Relaxed surfaces of RbGa3Te4 (P2/m)

Miller indices refer to the conventional cell with roughly a = 12.7 Å, b = 4.1 Å, c = 10.3 Å, beta = 95.0°. A slab's termination, or an adsorbate's site, needn't be the most stable one. Unless it was free, the lattice is the bulk crystal's, which may come from another functional.

A (31-1) slab (24 Ga, 8 Rb and 32 Te atoms), relaxed in r2SCAN+rVV10 with the first 24 atoms held:
64
Lattice="11.1235 0 0 -5.9222 16.7292 0 0 0 28.8088" pbc="T T F"
Te 3.734 6.687 12.215
Ga -4.02 15.562 12.178
Te -0.961 6.816 12.565
Rb -0.559 10.342 12.66
Rb -0.419 16.526 13.255
Te 5.905 3.323 13.35
Te 1.21 3.452 13.701
Ga 3.042 11.306 13.737
Te 1.367 13.309 14.058
Ga -1.051 4.853 14.236
Ga 6.336 9.346 14.244
Te 9.059 0.759 14.311
Te 5.463 11.914 14.498
Ga 8.187 3.327 14.565
Ga 4.45 7.821 14.573
Te -3.89 16.093 14.751
Ga 0.358 1.367 15.072
Te 2.19 9.221 15.108
Te -2.505 9.35 15.458
Rb -2.103 12.876 15.553
Rb 3.958 2.332 16.149
Te 4.36 5.858 16.244
Te -0.335 5.987 16.594
Ga 1.497 13.841 16.631
Te 4.643 8.304 8.246
Ga 6.125 6.315 8.701
Te 8.63 6.813 8.94
Te 0.456 3.881 9.434
Rb 1.301 7.349 9.504
Te 5.294 4.072 9.555
Te 7.812 0.767 10.199
Ga 9.453 4.716 10.506
Rb 1.145 13.994 10.469
Ga 4.532 8.837 10.84
Te 2.915 0.886 10.863
Ga 7.507 3.157 10.898
Te 2.791 10.705 11.132
Ga 0.706 2.09 11.35
Ga 7.757 7.127 11.529
Te 4.715 14.822 11.496
Te 6.938 9.614 11.637
Ga 9.957 0.557 11.726
Ga 5.967 5.472 11.849
Te -2.275 13.607 11.971
Te -0.248 15.796 16.838
Ga 8.556 7.201 16.96
Ga 4.566 12.116 17.083
Te 7.585 3.06 17.172
Ga 6.766 5.547 17.279
Te 3.885 14.58 17.313
Ga 2.694 10.583 17.459
Te 0.608 1.968 17.677
Ga 7.016 9.516 17.911
Te 0.484 11.787 17.946
Ga -1.132 3.836 17.969
Ga 5.07 7.957 18.302
Rb -3.668 15.409 18.34
Te 6.711 11.906 18.61
Rb 2.099 5.325 19.304
Te -1.894 8.601 19.254
Te 2.944 8.792 19.375
Te 5.893 5.86 19.869
Ga 8.398 6.359 20.108
Te -1.243 4.369 20.562
